Relaxed structures from a DFT study of Zn on C's site in SiC (P63mc)

They can include metastable forms and reference structures, such as a clean host or a free molecule. Learned potentials proposed many of the starting structures, and made any amorphous part.

A periodic cell (C47Si48Zn, charge -2), relaxed in r2SCAN:
96
Lattice="0 0 10.0772 9.2335 5.3309 0 0 10.6619 0" pbc="T T T"
Si 1.539 2.655 0.006
Si 4.617 2.666 0.011
Si -0.001 5.33 0.01
Si 3.077 5.33 0.01
Si 6.164 5.338 0.005
Si 1.53 7.999 0.005
Si 4.615 7.997 0.01
Si 7.693 7.989 0.006
Si 3.07 10.667 0.006
Si 6.155 10.663 0.01
Si 7.705 13.332 0.005
Zn 0 0.001 1.898
C 1.577 2.744 1.889
C 4.606 2.659 1.893
C 3.077 5.327 1.886
C 6.063 5.33 1.889
C 1.591 7.914 1.889
C 4.625 7.99 1.894
C 7.647 8.083 1.889
C 3.166 10.656 1.889
C 6.153 10.665 1.886
C 9.232 10.672 1.894
C 7.647 13.251 1.889
Si 3.059 1.767 2.517
Si 4.576 4.435 2.513
Si 1.55 4.476 2.512
Si 3.103 7.075 2.512
Si 6.168 7.1 2.517
Si 4.651 9.766 2.512
Si 7.678 9.813 2.512
Si 6.13 12.41 2.512
Si 9.232 12.455 2.517
Si 7.529 4.349 2.573
Si 9.225 7.297 2.575
Si 1.698 9.674 2.574
C 3.066 1.77 4.419
C 4.598 4.434 4.411
C 1.54 4.462 4.411
C -0.001 7.12 4.419
C 3.093 7.096 4.411
C 6.166 7.102 4.419
C 4.634 9.765 4.411
C 7.692 9.793 4.412
C 6.14 12.428 4.411
C 7.636 4.41 4.472
C 9.232 7.176 4.475
C 1.596 9.739 4.474
Si 0 0 4.953
Si 4.608 2.661 5.035
Si 0 5.342 5.036
Si 3.078 5.331 5.043
Si 4.626 7.991 5.036
Si 6.156 10.662 5.043
Si 1.535 2.69 5.051
Si 6.136 5.316 5.051
Si 1.562 7.986 5.051
Si 7.697 8.022 5.051
Si 3.097 10.646 5.051
Si 7.672 13.318 5.05
C -0.001 0 6.886
C 1.549 2.686 6.923
C 4.617 2.666 6.928
C 0 5.331 6.928
C 3.078 5.33 6.932
C 6.132 5.331 6.923
C 1.551 7.976 6.923
C 4.617 7.997 6.928
C 7.683 8.018 6.923
C 3.1 10.66 6.923
C 6.155 10.663 6.932
C 7.683 13.308 6.923
Si 1.557 0.898 7.515
Si 7.677 6.231 7.514
Si 0.001 8.864 7.513
Si 0.001 3.552 7.559
Si 3.083 3.555 7.57
Si 6.158 3.555 7.559
Si 1.539 6.214 7.569
Si 4.613 6.223 7.569
Si 3.076 8.886 7.559
Si 6.152 8.887 7.569
Si 7.696 11.546 7.569
Si 4.621 11.553 7.57
C 1.579 0.911 9.371
C 7.655 6.245 9.369
C 0.002 8.838 9.369
C 0.001 3.553 9.456
C 3.085 3.558 9.457
C 6.159 3.556 9.456
C 1.54 6.212 9.456
C 4.61 6.223 9.456
C 3.077 8.886 9.455
C 6.15 8.89 9.456
C 7.694 11.543 9.456
C 4.624 11.554 9.457
Si 9.232 5.33 9.899

A periodic cell (C47Si48Zn), relaxed in r2SCAN:
96
Lattice="0 0 10.0772 9.2335 5.3309 0 0 10.6619 0" pbc="T T T"
Si 4.615 2.671 0.004
Si 3.07 5.345 0
Si 1.529 8.021 0.003
Si 4.614 7.997 0.003
Si 3.066 10.666 0.001
Si 6.148 10.66 0.001
Si 9.227 10.667 0.004
Si 7.687 13.325 0
Zn 9.196 15.934 1.847
C 1.619 2.755 1.869
C 0.004 5.333 1.891
C 6.088 5.319 1.883
C 3.074 5.357 1.881
C 1.539 8 1.902
C 4.627 7.988 1.893
C 7.703 7.993 1.875
C 6.146 10.621 1.882
C 3.127 10.663 1.901
C 7.635 13.202 1.883
C 4.619 13.321 1.891
Si 0.106 1.991 2.543
Si 4.58 4.439 2.517
Si 1.559 4.492 2.516
Si 3.095 7.104 2.523
Si 6.166 7.082 2.522
Si 4.644 9.752 2.521
Si 7.697 9.783 2.516
Si 3.094 12.441 2.526
Si 6.124 12.375 2.52
Si 9.22 12.439 2.531
Si 7.493 14.915 2.581
Si 1.723 9.715 2.704
C 0.012 1.797 4.415
C 1.54 4.449 4.409
C 4.6 4.431 4.408
C 0.001 7.111 4.426
C 3.085 7.097 4.417
C 6.161 7.094 4.414
C 4.629 9.761 4.416
C 7.698 9.776 4.405
C 3.079 12.428 4.421
C 6.146 12.418 4.414
C 1.6 9.739 4.532
C 7.647 15.064 4.462
Si 1.553 2.676 5.043
Si 0.002 5.331 5.04
Si 3.077 5.327 5.044
Si 6.131 5.313 5.046
Si 4.623 7.988 5.042
Si 7.693 8.005 5.027
Si 6.159 10.652 5.045
Si 4.618 13.32 5.041
Si 9.231 15.975 4.997
Si 1.555 7.967 5.078
Si 3.116 10.657 5.081
Si 7.677 13.303 5.06
C 1.544 2.68 6.915
C 4.617 2.665 6.929
C 3.071 5.334 6.93
C 6.126 5.327 6.912
C 9.223 5.337 6.902
C 1.544 7.98 6.944
C 4.614 7.995 6.929
C 7.689 8.017 6.898
C 3.101 10.664 6.942
C 6.155 10.661 6.931
C 9.232 10.661 6.928
C 7.684 13.311 6.933
Si 1.557 0.903 7.514
Si -0.001 3.555 7.548
Si 7.654 6.241 7.488
Si 9.228 14.201 7.526
Si 3.084 3.561 7.558
Si 6.154 3.555 7.558
Si 1.533 6.215 7.574
Si 4.607 6.222 7.563
Si 3.079 8.886 7.566
Si 6.151 8.887 7.556
Si 7.694 11.542 7.567
Si 4.624 11.556 7.574
C 7.61 6.273 9.338
C 1.564 0.921 9.385
C 0 3.558 9.447
C 3.086 3.571 9.447
C 6.148 8.893 9.449
C 9.223 14.212 9.411
C 6.154 3.559 9.454
C 1.528 6.231 9.466
C 4.602 6.226 9.452
C 3.076 8.891 9.461
C 7.689 11.545 9.454
C 4.614 11.558 9.465
Si 9.167 5.41 9.806
Si 1.55 2.682 10.057
Si 6.144 5.336 10.068
Si 7.687 8.003 10.054

A periodic cell (C47Si48Zn, atomic moments summing to 1.2 μB), relaxed in r2SCAN:
96
Lattice="0 0 10.0772 9.2335 5.3309 0 0 10.6619 0" pbc="T T T"
Si 1.54 2.671 0.001
Si 4.615 2.664 0.006
Si 3.073 5.333 0.003
Si 4.617 7.993 0.006
Si 3.083 10.66 0
Si 6.153 10.656 0.002
Si 9.231 10.664 0.006
C 1.595 2.749 1.887
C 4.613 2.664 1.892
C 0.001 5.341 1.893
C 3.068 5.346 1.883
C 6.053 5.333 1.879
Zn 9.207 5.325 1.893
C 1.563 7.969 1.889
C 4.626 7.993 1.893
C 7.682 8.034 1.888
C 6.157 10.644 1.883
C 3.168 10.669 1.887
C 7.643 13.232 1.879
Si 3.082 1.782 2.526
Si 4.566 4.441 2.517
Si 1.552 4.491 2.519
Si 3.1 7.093 2.519
Si 6.162 7.098 2.522
Si 4.66 9.761 2.52
Si 7.691 9.801 2.518
Si 6.125 12.394 2.517
Si 9.226 12.448 2.524
Si 7.463 14.965 2.541
Si 0.053 2.014 2.609
Si 1.762 9.7 2.607
C 3.073 1.776 4.422
C 4.602 4.439 4.41
C 7.657 4.421 4.434
C 1.541 4.458 4.414
C 0.001 7.116 4.418
C 3.089 7.104 4.413
C 6.164 7.105 4.417
C 4.63 9.769 4.415
C 7.695 9.786 4.412
C 6.144 12.43 4.41
C 0.007 1.829 4.473
C 1.584 9.756 4.47
Si -0.001 0.002 4.994
Si 4.615 2.666 5.04
Si 0.002 5.337 5.041
Si 3.078 5.334 5.046
Si 6.137 5.325 5.042
Si 4.624 7.995 5.04
Si 6.158 10.663 5.046
Si 7.68 13.314 5.043
Si 1.553 2.69 5.062
Si 1.554 7.98 5.052
Si 7.689 8.019 5.053
Si 3.104 10.663 5.06
C 1.548 2.679 6.935
C 4.617 2.666 6.928
C 0 5.33 6.928
C 3.076 5.33 6.931
C 6.137 5.328 6.918
C 9.229 5.328 6.906
C 1.55 7.982 6.925
C 4.617 7.997 6.928
C 7.686 8.012 6.926
C 3.094 10.662 6.934
C 6.154 10.661 6.931
C 7.683 13.312 6.919
Si 1.556 0.898 7.524
Si 7.669 6.232 7.511
Si 9.232 14.186 7.51
Si 0 3.556 7.561
Si 3.086 3.558 7.568
Si 6.155 3.553 7.556
Si 1.538 6.213 7.566
Si 4.61 6.222 7.561
Si 3.081 8.884 7.56
Si 6.15 8.887 7.566
Si 7.694 11.542 7.562
Si 4.624 11.556 7.567
C 1.557 0.898 9.415
C 4.606 6.222 9.449
C 7.65 6.239 9.391
C 7.691 11.538 9.45
C 9.229 14.164 9.39
C 0.001 3.555 9.456
C 3.083 3.556 9.457
C 6.155 3.553 9.452
C 1.537 6.217 9.456
C 3.079 8.885 9.456
C 6.152 8.883 9.456
C 4.621 11.553 9.456
Si 9.202 15.971 9.807
Si 6.138 5.329 10.072
Si 1.541 7.995 10.075
Si 7.696 7.998 10.075
Si 7.685 13.312 10.072

A periodic cell (C47Si48Zn, charge +2), relaxed in r2SCAN:
96
Lattice="0 0 10.0772 9.2335 5.3309 0 0 10.6619 0" pbc="T T T"
Si 1.528 2.677 0.01
Si 4.608 2.66 0.002
Si 4.614 7.986 0
Si 3.082 10.645 0.007
Si 9.224 10.662 0
Zn 0 0.033 1.825
C 1.612 2.748 1.896
C 4.623 2.669 1.89
C 0.007 5.341 1.891
C 6.061 5.343 1.858
C 3.062 5.369 1.877
C 1.524 8.034 1.887
C 4.63 7.998 1.89
C 7.72 7.967 1.888
C 6.169 10.626 1.877
C 3.169 10.685 1.895
C 7.654 13.229 1.858
Si 3.105 1.796 2.547
Si 4.561 4.444 2.52
Si 1.558 4.506 2.534
Si 3.103 7.116 2.528
Si 6.16 7.099 2.53
Si 4.673 9.757 2.534
Si 7.712 9.789 2.529
Si 6.126 12.385 2.519
Si 9.226 12.443 2.53
Si 7.416 14.934 2.494
Si 0.103 2.077 2.686
Si 1.831 9.71 2.674
C 3.08 1.78 4.435
C 4.611 4.442 4.405
C 7.697 4.443 4.366
C 1.546 4.453 4.424
C 0.007 7.111 4.415
C 3.088 7.109 4.413
C 6.163 7.113 4.416
C 4.626 9.775 4.423
C 7.699 9.783 4.415
C 6.151 12.434 4.404
C 0.018 1.827 4.504
C 1.583 9.767 4.492
Si 0.006 0.007 5.018
Si 4.624 2.67 5.045
Si 0.006 5.333 5.047
Si 3.083 5.335 5.048
Si 6.143 5.337 5.017
Si 4.621 8 5.047
Si 6.16 10.665 5.048
Si 7.692 13.312 5.017
Si 1.573 2.694 5.092
Si 1.554 7.969 5.059
Si 7.678 8.025 5.064
Si 3.115 10.679 5.087
C 4.614 2.663 6.929
C 3.072 5.326 6.93
C 6.137 5.319 6.896
C 1.551 7.978 6.926
C 4.614 7.995 6.928
C 7.684 8.014 6.932
C 6.148 10.658 6.93
C 9.231 10.659 6.929
C 7.675 13.314 6.895
C 9.218 15.982 6.924
C 1.545 2.669 6.966
C 3.082 10.663 6.962
Si 1.542 0.89 7.542
Si 4.604 6.218 7.548
Si 7.646 6.236 7.488
Si 7.687 11.537 7.548
Si 6.149 14.211 7.543
Si 9.224 14.16 7.485
Si 3.088 3.557 7.575
Si 1.536 6.207 7.566
Si 3.081 8.877 7.565
Si 6.143 8.887 7.568
Si 9.23 8.89 7.567
Si 4.624 11.556 7.573
C 4.593 6.217 9.437
C 7.617 6.238 9.383
C 7.68 11.526 9.438
C 9.213 14.129 9.376
C 6.146 14.208 9.441
C 3.072 3.547 9.464
C 1.528 6.217 9.459
C 3.075 8.881 9.459
C 6.15 8.873 9.46
C 9.23 8.882 9.46
C 1.506 11.53 9.496
C 4.608 11.547 9.462
Si 9.13 15.923 9.657
Si 6.109 5.32 10.048
Si 7.662 13.287 10.047
Si 3.063 5.332 10.07
Si 1.542 7.993 10.063
Si 7.696 7.997 10.066
Si 6.147 10.645 10.07

A periodic cell (C47Si48Zn, charge +2, atomic moments summing to 1.2 μB), relaxed in r2SCAN:
96
Lattice="0 0 10.0772 9.2335 5.3309 0 0 10.6619 0" pbc="T T T"
Si 4.616 2.666 0.001
Zn 9.166 5.302 1.791
C 1.584 2.711 1.879
C 4.617 2.665 1.891
C 0.002 5.335 1.889
C 6.095 5.337 1.88
C 3.064 5.352 1.876
C 1.523 8.004 1.881
C 4.622 7.995 1.889
C 7.693 7.981 1.878
C 6.156 10.635 1.876
C 3.124 10.678 1.881
C 7.664 13.259 1.882
Si 3.093 1.788 2.538
Si 4.571 4.438 2.527
Si 1.549 4.49 2.525
Si 3.101 7.1 2.529
Si 6.149 7.098 2.538
Si 4.657 9.756 2.526
Si 7.698 9.796 2.528
Si 6.125 12.395 2.527
Si 9.221 12.434 2.539
Si 0.051 2.068 2.647
Si 7.407 14.927 2.646
Si 1.805 9.668 2.656
C 3.078 1.777 4.423
C 4.602 4.44 4.413
C 1.539 4.451 4.411
C 3.081 7.107 4.413
C 6.156 7.104 4.423
C 4.623 9.769 4.411
C 7.694 9.777 4.412
C 6.146 12.427 4.413
C 9.23 12.44 4.424
C 0.006 1.807 4.465
C 1.567 9.763 4.47
C 7.653 15.079 4.475
Si 4.619 2.666 5.048
Si 0.001 5.329 5.048
Si 3.075 5.334 5.049
Si 9.224 5.326 5.024
Si 4.616 7.997 5.048
Si 6.156 10.658 5.049
Si 1.566 2.69 5.064
Si 6.119 5.335 5.063
Si 1.544 7.967 5.06
Si 7.673 8.016 5.057
Si 3.112 10.673 5.065
Si 7.68 13.292 5.066
C 1.548 2.685 6.928
C 4.618 2.666 6.931
C 0.001 5.33 6.93
C 3.076 5.334 6.931
C 6.134 5.328 6.93
C 9.232 5.331 6.92
C 1.551 7.986 6.928
C 4.617 7.997 6.93
C 7.691 8.012 6.925
C 3.099 10.66 6.929
C 6.157 10.659 6.931
C 7.681 13.309 6.932
Si 1.573 0.909 7.501
Si 7.661 6.237 7.499
Si 9.232 14.18 7.502
Si 0.003 3.56 7.557
Si 3.09 3.563 7.565
Si 6.152 3.552 7.56
Si 1.539 6.212 7.564
Si 4.607 6.226 7.565
Si 3.084 8.885 7.558
Si 6.15 8.888 7.563
Si 7.695 11.537 7.566
Si 4.63 11.556 7.565
C 1.586 0.917 9.392
C 7.651 6.244 9.39
C 9.231 14.172 9.396
C 0.005 3.558 9.453
C 3.086 3.562 9.456
C 6.156 3.554 9.454
C 1.538 6.224 9.457
C 4.613 6.223 9.455
C 3.083 8.887 9.453
C 6.158 8.883 9.455
C 7.695 11.545 9.456
C 4.625 11.554 9.457
Si 0.002 0.008 9.666
Si 1.545 2.682 10.058
Si 0 5.337 10.075
Si 3.076 5.338 10.068
Si 6.143 5.324 10.063
Si 1.547 8.001 10.056
Si 4.621 7.994 10.075
Si 7.701 8.004 10.054
Si 3.091 10.659 10.058
Si 6.157 10.657 10.068
Si 7.681 13.318 10.064

A periodic cell (C47Si48Zn, charge +4), relaxed in r2SCAN:
96
Lattice="0 0 10.0772 9.2335 5.3309 0 0 10.6619 0" pbc="T T T"
Si 1.531 2.693 -0.001
Si 4.608 2.66 0.009
Si -0.001 5.341 0.009
Si 3.077 5.333 0.002
Si 4.625 7.991 0.009
Si 3.097 10.642 -0.001
Si 6.156 10.66 0.002
Zn 0.011 0.022 1.292
C 1.548 2.664 1.897
C 4.614 2.664 1.897
C 3.072 5.336 1.888
C 6.153 5.344 1.892
C 1.527 7.986 1.893
C 4.616 7.996 1.897
C 7.678 7.992 1.892
C 3.081 10.671 1.897
C 6.154 10.654 1.888
C 9.232 10.663 1.898
C 7.703 13.319 1.893
Si 4.589 4.429 2.54
Si 1.541 4.478 2.539
Si 3.104 7.089 2.541
Si 6.139 7.115 2.549
Si 4.648 9.758 2.54
Si 7.692 9.805 2.541
Si 6.129 12.421 2.54
Si 9.231 12.422 2.55
Si 3.089 1.784 2.553
Si 7.478 4.318 2.65
Si 9.23 7.359 2.654
Si 1.753 9.646 2.651
C 3.08 1.779 4.433
C 1.538 4.445 4.422
C 4.611 4.44 4.421
C 3.08 7.105 4.422
C 6.15 7.11 4.431
C 4.619 9.771 4.422
C 7.693 9.777 4.422
C 6.151 12.436 4.421
C 9.232 12.433 4.431
C 7.689 4.44 4.47
C 9.231 7.112 4.476
C 1.541 9.77 4.474
Si 0 0 5.07
Si 1.569 2.688 5.06
Si 4.622 2.668 5.059
Si -0.001 5.324 5.058
Si 3.076 5.33 5.054
Si 6.118 5.347 5.058
Si 1.543 7.957 5.058
Si 4.61 8 5.058
Si 7.662 8.02 5.059
Si 3.113 10.677 5.059
Si 6.154 10.661 5.055
Si 7.69 13.287 5.058
C 1.547 2.697 6.934
C 4.617 2.666 6.94
C -0.001 5.329 6.939
C 3.077 5.33 6.936
C 6.125 5.322 6.931
C 1.562 7.973 6.932
C 4.615 7.996 6.939
C 7.686 8.027 6.932
C 3.109 10.653 6.933
C 6.155 10.662 6.937
C 7.671 13.305 6.931
C -0.001 -0.001 7.049
Si 1.656 0.956 7.501
Si 7.578 6.287 7.501
Si 0.001 8.749 7.5
Si 6.145 3.547 7.57
Si 0 3.567 7.572
Si 3.097 3.57 7.576
Si 1.543 6.195 7.575
Si 4.594 6.227 7.575
Si 3.09 8.878 7.571
Si 6.137 8.9 7.575
Si 7.691 11.526 7.575
Si 4.641 11.558 7.576
Si 0 10.659 9.075
C 7.677 6.23 9.445
C 0 8.861 9.445
C 1.56 0.901 9.452
C 0 3.561 9.463
C 3.076 3.554 9.468
C 6.15 3.551 9.461
C 1.539 6.223 9.466
C 4.62 6.218 9.466
C 3.084 8.882 9.462
C 6.158 8.883 9.466
C 4.616 11.548 9.468
C 7.695 11.554 9.467
Si 6.137 5.311 10.072
Si 1.564 7.99 10.072
Si 7.701 8.022 10.072
Si 7.668 13.322 10.073

A periodic cell (C47Si48Zn, charge -1, atomic moments summing to 0.6 μB), relaxed in r2SCAN:
96
Lattice="0 0 10.0772 9.2335 5.3309 0 0 10.6619 0" pbc="T T T"
Si 4.619 2.668 0.008
Si -0.001 5.333 0.007
Si 3.076 5.337 0.005
Si 6.159 5.337 0
Si 4.617 7.997 0.006
Si 6.156 10.659 0.006
Si 7.7 13.329 0.002
C 1.592 2.743 1.884
C 0.001 5.338 1.893
C 3.07 5.344 1.885
C 6.068 5.327 1.888
Zn 9.19 5.308 1.861
C 1.559 7.972 1.893
C 4.625 7.991 1.893
C 7.683 8.027 1.887
C 6.152 10.642 1.885
C 3.151 10.664 1.89
C 7.643 13.233 1.888
C 4.612 13.323 1.893
Si 3.078 1.777 2.521
Si 4.575 4.441 2.516
Si 1.551 4.483 2.514
Si 3.094 7.095 2.516
Si 6.165 7.091 2.522
Si 4.649 9.76 2.515
Si 7.69 9.793 2.514
Si 6.13 12.395 2.516
Si 9.224 12.45 2.524
Si 0.055 1.969 2.591
Si 1.712 9.716 2.625
Si 7.501 14.971 2.593
C 4.597 4.435 4.41
C 1.539 4.458 4.41
C 3.088 7.1 4.411
C 6.164 7.099 4.419
C 4.63 9.764 4.411
C 7.694 9.785 4.409
C 3.071 12.433 4.42
C 6.14 12.423 4.411
C 9.231 12.448 4.421
C 0.005 1.828 4.464
C 1.591 9.746 4.487
C 7.634 15.066 4.48
Si 0 5.338 5.039
Si 3.076 5.332 5.044
Si 4.624 7.99 5.039
Si 7.694 8.016 5.047
Si 6.156 10.658 5.044
Si 4.612 13.323 5.039
Si 9.226 15.986 4.979
Si 1.546 2.688 5.054
Si 6.13 5.315 5.054
Si 1.557 7.98 5.057
Si 3.104 10.655 5.06
Si 7.67 13.31 5.058
C 1.55 2.686 6.921
C 4.618 2.666 6.929
C 0 5.331 6.929
C 3.076 5.333 6.932
C 6.129 5.33 6.922
C 9.231 5.332 6.893
C 1.55 7.98 6.925
C 4.617 7.997 6.929
C 7.687 8.018 6.915
C 3.102 10.662 6.926
C 6.156 10.66 6.932
C 7.682 13.306 6.926
Si 1.561 0.902 7.511
Si 7.669 6.234 7.504
Si 9.232 14.194 7.513
Si 0.002 3.554 7.556
Si 3.085 3.559 7.567
Si 6.157 3.555 7.56
Si 1.538 6.217 7.57
Si 4.611 6.224 7.568
Si 3.079 8.887 7.559
Si 6.153 8.886 7.566
Si 7.696 11.543 7.569
Si 4.624 11.554 7.57
C 1.582 0.917 9.367
C 7.644 6.252 9.357
C 0 8.847 9.373
C 0.004 3.555 9.453
C 3.087 3.564 9.455
C 6.159 3.557 9.456
C 1.538 6.221 9.46
C 4.609 6.225 9.456
C 3.079 8.889 9.456
C 6.154 8.888 9.456
C 7.694 11.543 9.456
C 4.625 11.555 9.459
Si 9.221 5.35 9.847
Si 1.546 2.664 10.071
Si 1.53 8.01 10.075
Si 7.697 7.989 10.07
Si 3.072 10.67 10.074

A periodic cell (C47Si48Zn, charge +1, atomic moments summing to 0.6 μB), relaxed in r2SCAN:
96
Lattice="0 0 10.0772 9.2335 5.3309 0 0 10.6619 0" pbc="T T T"
Si 4.615 2.664 0.003
Si 4.618 7.991 0
Si 9.23 10.664 0.001
Zn 9.151 5.318 1.837
C 1.607 2.743 1.885
C 0.003 5.339 1.891
C 6.055 5.329 1.876
C 3.055 5.365 1.88
C 1.518 8.04 1.887
C 4.627 7.994 1.891
C 7.722 7.957 1.886
C 6.16 10.619 1.88
C 3.155 10.681 1.886
C 7.638 13.224 1.876
C 4.619 13.327 1.891
Si 3.101 1.793 2.532
Si 4.561 4.446 2.52
Si 1.552 4.498 2.524
Si 3.094 7.116 2.525
Si 6.158 7.084 2.53
Si 4.661 9.754 2.524
Si 7.707 9.781 2.525
Si 6.127 12.381 2.52
Si 9.212 12.448 2.529
Si 1.779 9.745 2.649
Si 7.436 14.937 2.562
Si 0.114 2.018 2.651
C 3.077 1.777 4.424
C 4.599 4.439 4.41
C 1.54 4.455 4.415
C 3.082 7.109 4.412
C 6.161 7.102 4.418
C 4.625 9.768 4.414
C 7.697 9.777 4.412
C 6.143 12.424 4.41
C 9.231 12.445 4.418
C 7.654 15.078 4.439
C 0.015 1.82 4.479
C 1.576 9.766 4.475
Si 4.618 2.666 5.044
Si 0.001 5.335 5.045
Si 3.076 5.335 5.047
Si 6.13 5.325 5.047
Si 9.222 5.327 5.013
Si 4.621 7.995 5.044
Si 6.157 10.658 5.047
Si 7.676 13.305 5.048
Si 1.564 2.692 5.073
Si 1.547 7.976 5.055
Si 7.683 8.015 5.056
Si 3.11 10.671 5.069
C 1.549 2.68 6.938
C 4.616 2.664 6.929
C -0.001 5.329 6.929
C 3.073 5.333 6.931
C 6.132 5.325 6.917
C 9.225 5.326 6.911
C 1.548 7.984 6.922
C 4.615 7.996 6.929
C 7.689 8.01 6.923
C 3.094 10.662 6.935
C 6.154 10.656 6.931
C 7.678 13.307 6.918
Si 1.558 0.899 7.519
Si 7.659 6.231 7.501
Si 9.226 14.177 7.501
Si 0.001 3.556 7.56
Si 3.088 3.561 7.568
Si 1.536 6.215 7.565
Si 4.607 6.222 7.56
Si 3.081 8.883 7.558
Si 6.151 8.883 7.565
Si 7.692 11.537 7.561
Si 4.626 11.554 7.567
Si 6.152 14.212 7.555
C 1.558 0.899 9.41
C 4.604 6.221 9.449
C 7.641 6.237 9.378
C 7.689 11.535 9.45
C 9.223 14.159 9.378
C 0.003 3.554 9.456
C 3.083 3.559 9.458
C 1.533 6.224 9.459
C 3.08 8.886 9.455
C 6.158 8.876 9.458
C 4.622 11.55 9.458
C 6.153 14.212 9.45
Si 9.197 15.97 9.744
Si 1.543 2.674 10.068
Si 3.069 5.338 10.074
Si 6.134 5.324 10.065
Si 1.536 8.008 10.061
Si 7.704 7.988 10.061
Si 6.155 10.648 10.073
Si 3.084 10.66 10.066
Si 7.679 13.308 10.065

A periodic cell (C47Si48Zn, charge +1, atomic moments summing to 1.7 μB), relaxed in r2SCAN:
96
Lattice="0 0 10.0772 9.2335 5.3309 0 0 10.6619 0" pbc="T T T"
Si 4.612 2.663 0.002
Si 4.617 7.994 0.001
Si 9.232 10.663 0.001
Zn -0.001 -0.001 1.852
C 1.57 2.713 1.884
C 4.609 2.661 1.89
C 3.074 5.33 1.878
C 6.092 5.337 1.882
C 1.564 7.935 1.881
C 4.62 7.993 1.889
C 7.653 8.049 1.881
C 3.136 10.665 1.884
C 6.152 10.659 1.878
C 9.232 10.666 1.89
C 7.668 13.271 1.882
Si 3.076 1.776 2.531
Si 4.574 4.431 2.522
Si 1.548 4.481 2.52
Si 3.107 7.075 2.522
Si 6.149 7.108 2.53
Si 4.655 9.761 2.52
Si 7.68 9.815 2.522
Si 6.125 12.408 2.522
Si 9.231 12.434 2.53
Si 7.443 4.298 2.619
Si 9.226 7.392 2.618
Si 1.782 9.626 2.619
C 3.072 1.773 4.421
C 4.604 4.437 4.412
C 1.538 4.452 4.411
C 3.084 7.099 4.412
C 6.157 7.104 4.42
C 4.625 9.768 4.411
C 7.69 9.783 4.412
C 6.145 12.43 4.411
C 9.231 12.442 4.42
C 7.657 4.421 4.463
C 9.231 7.147 4.465
C 1.571 9.752 4.465
Si 4.614 2.663 5.043
Si 3.076 5.33 5.046
Si 9.232 5.33 5.01
Si 4.617 7.994 5.042
Si 6.154 10.66 5.047
Si 9.232 10.662 5.043
Si 1.553 2.687 5.056
Si 6.125 5.333 5.056
Si 1.549 7.97 5.056
Si 7.676 8.018 5.056
Si 3.104 10.663 5.056
Si 7.681 13.3 5.056
C 1.545 2.681 6.928
C 4.615 2.664 6.928
C 3.076 5.33 6.93
C 6.136 5.327 6.927
C 9.232 5.33 6.914
C 1.549 7.981 6.927
C 4.615 7.996 6.927
C 7.687 8.012 6.927
C 3.095 10.659 6.928
C 6.154 10.661 6.93
C 9.232 10.66 6.928
C 7.682 13.311 6.928
Si 1.566 0.903 7.509
Si 7.667 6.234 7.507
Si -0.001 8.853 7.507
Si 0 3.557 7.558
Si 3.085 3.558 7.565
Si 6.152 3.551 7.558
Si 1.538 6.209 7.564
Si 4.607 6.224 7.563
Si 3.081 8.883 7.558
Si 6.147 8.888 7.563
Si 7.694 11.539 7.563
Si 4.625 11.554 7.565
C 1.578 0.911 9.4
C 7.654 6.242 9.397
C -0.001 8.839 9.397
C 0 3.555 9.453
C 3.082 3.557 9.455
C 6.154 3.553 9.454
C 1.538 6.214 9.453
C 4.612 6.221 9.453
C 3.079 8.884 9.453
C 6.151 8.886 9.453
C 7.694 11.545 9.454
C 4.621 11.552 9.455
Si 9.232 5.33 9.731
Si 1.539 2.676 10.068
Si 3.076 5.331 10.073
Si 6.144 5.326 10.067
Si 1.546 7.988 10.066
Si 7.691 8.007 10.066
Si 3.087 10.657 10.068
Si 6.154 10.66 10.073
Si 7.684 13.319 10.067

A periodic cell (C47Si48Zn, charge +3, atomic moments summing to 0.6 μB), relaxed in r2SCAN:
96
Lattice="0 0 10.0772 9.2335 5.3309 0 0 10.6619 0" pbc="T T T"
Si 4.608 2.659 0.011
Si 3.074 5.337 0.005
Si 6.13 5.308 0.011
Si 1.558 7.994 0
Si 4.622 7.991 0.009
Si 7.704 8.016 0.002
Si 6.156 10.653 0.005
Si 9.231 10.669 0.009
Si 7.663 13.313 0.011
Zn 9.066 5.288 1.404
C 1.571 2.698 1.889
C 4.61 2.662 1.897
C 3.054 5.348 1.888
C 6.091 5.332 1.901
C 1.51 8.005 1.893
C 4.61 7.991 1.896
C 7.688 7.974 1.894
C 6.144 10.629 1.888
C 3.099 10.674 1.889
C 9.225 10.659 1.896
C 7.657 13.258 1.9
Si 3.088 1.786 2.54
Si 4.564 4.433 2.538
Si 1.536 4.481 2.531
Si 3.088 7.102 2.537
Si 6.136 7.098 2.545
Si 4.637 9.751 2.532
Si 7.691 9.786 2.538
Si 6.117 12.392 2.537
Si 9.212 12.423 2.544
Si 0.043 1.985 2.615
Si 1.713 9.707 2.611
Si 7.443 14.945 2.643
C 3.075 1.776 4.425
C 1.532 4.448 4.416
C 4.6 4.437 4.424
C 3.073 7.106 4.42
C 6.147 7.101 4.431
C 4.615 9.764 4.415
C 7.69 9.77 4.422
C 6.141 12.426 4.423
C 9.223 12.434 4.43
C 0.001 1.777 4.46
C 1.534 9.775 4.455
C 7.668 15.087 4.486
Si 1.561 2.688 5.047
Si 1.534 7.967 5.047
Si 7.668 8.008 5.049
Si 3.105 10.67 5.044
Si 4.614 2.664 5.054
Si 3.069 5.332 5.052
Si 6.115 5.334 5.062
Si 9.221 5.325 5.054
Si 4.608 7.995 5.053
Si 6.15 10.653 5.052
Si 9.228 10.655 5.053
Si 7.676 13.287 5.062
C 1.547 2.698 6.919
C 3.074 5.334 6.935
C 6.125 5.322 6.941
C 1.552 7.98 6.928
C 4.614 7.995 6.937
C 7.689 8.013 6.931
C 3.109 10.651 6.917
C 6.156 10.655 6.935
C 9.231 10.659 6.937
C 4.614 13.325 6.938
C 7.67 13.302 6.939
C 0.002 10.661 7.046
Si 1.655 0.955 7.489
Si 7.599 6.267 7.51
Si 9.227 14.102 7.507
Si 0.002 3.563 7.567
Si 3.094 3.571 7.571
Si 1.539 6.201 7.572
Si 4.595 6.227 7.576
Si 3.086 8.88 7.566
Si 6.141 8.892 7.572
Si 7.69 11.524 7.576
Si 4.638 11.553 7.57
Si 6.143 14.207 7.574
Si 0.036 10.675 9.159
C 1.598 0.923 9.405
C 0.004 3.557 9.46
C 3.081 3.561 9.463
C 1.536 6.226 9.464
C 4.617 6.22 9.465
C 7.682 6.223 9.467
C 3.082 8.885 9.459
C 6.16 8.877 9.463
C 4.623 11.547 9.463
C 7.694 11.547 9.465
C 6.15 14.211 9.464
C 9.23 14.194 9.455
Si 1.542 2.692 10.074
Si 3.099 10.651 10.073
